Relaxed point defects in Gd2W4O15 (P21/c)

Each is one defect in a periodic cell, named by the atoms that it adds and removes. Nearby atoms may have rearranged, and its site needn't be the most stable one. Unless it was free, the lattice is the bulk crystal's, which may come from another functional.

One O vacancy (Gd8O59W16), relaxed in r2SCAN:
83
Lattice="-3.8949 0 -10.3631 -0.9999 -9.7533 -20.7313 0.9999 -9.7533 20.7313" pbc="T T T"
O -3.045 -10.379 -22.633
O -3.985 -13.367 -21.843
W -3.821 -7.293 -20.608
O -3.885 -11.398 -19.731
O -2.931 -8.499 -19.56
Gd -3.745 -9.998 -17.905
W -2.735 -13.625 -17.161
O -2.648 -11.855 -17.126
O -4.052 -8.29 -16.405
O -2.476 -14.595 -15.567
O -0.771 -11.298 -14.687
O -2.087 -7.576 -14.038
W -2.089 -5.819 -13.968
O -3.43 -10.02 -13.403
Gd -1.114 -9.529 -13.253
O -2.87 -14.893 -12.529
O -2.891 -5.188 -12.533
O -1.904 -11.04 -11.554
O -0.993 -8.139 -11.371
W -1.046 -12.244 -10.512
O -2.236 -13.132 -9.556
O -2.21 -3.406 -9.538
O -0.974 -15.88 -9.304
O -0.875 -6.185 -9.258
W -3.619 -18.482 -8.899
W -3.554 -8.81 -8.772
O -3.58 -7.053 -8.846
O -3.685 -16.752 -8.598
O -1.848 -9.179 -8.513
Gd -2.559 -5.121 -8.055
Gd -2.582 -14.831 -8.031
O -0.552 -13.936 -7.07
O -0.578 -4.29 -7.033
O -3.331 -13.289 -6.36
O -3.322 -3.613 -6.355
O -1.476 -11.014 -6.278
O -2.421 -6.549 -6.227
O -1.53 -1.287 -6.225
O -2.407 -16.156 -6.133
W -2.435 -12.136 -5.304
W -2.471 -2.431 -5.279
W -1.362 -7.398 -5.09
W -1.383 -17.097 -5.048
O -1.381 -13.016 -4.183
O -1.382 -3.274 -4.171
O -2.363 -18.24 -4.123
O -2.329 -8.511 -4.123
O -0.516 -15.953 -3.951
O -0.534 -6.205 -4.02
O -3.302 -5.398 -3.384
O -3.288 -15.188 -3.322
Gd -1.29 -14.385 -2.308
Gd -1.308 -4.669 -2.32
O -2.018 -10.304 -1.855
W -0.318 -10.678 -1.603
O -0.3 -2.746 -1.565
W -0.338 -0.987 -1.628
O -0.313 -12.435 -1.543
O -2.938 -13.367 -1.061
O -1.65 -16.145 -0.839
O -1.679 -6.373 -0.829
O -0.011 -9.727 -0.003
O -0.056 -0.135 -0.006
W -2.893 -7.252 0.113
O -2.896 -11.357 1.018
O -2.077 -8.436 1.198
O -0.987 -14.247 2.145
O -0.971 -4.581 2.152
Gd -2.817 -9.974 2.878
O -0.473 -9.468 3.004
W -1.776 -13.648 3.6
O -1.79 -11.893 3.696
O -3.1 -8.22 4.335
O -1.425 -14.625 5.173
O 0.284 -11.243 6.028
O -1.076 -7.551 6.684
W -1.108 -5.794 6.75
O -2.422 -10.024 7.339
Gd -0.128 -9.51 7.485
O -0.873 -11.088 9.149
O -0.029 -8.12 9.33
W -0.03 -12.244 10.243
O -1.052 -9.259 12.415
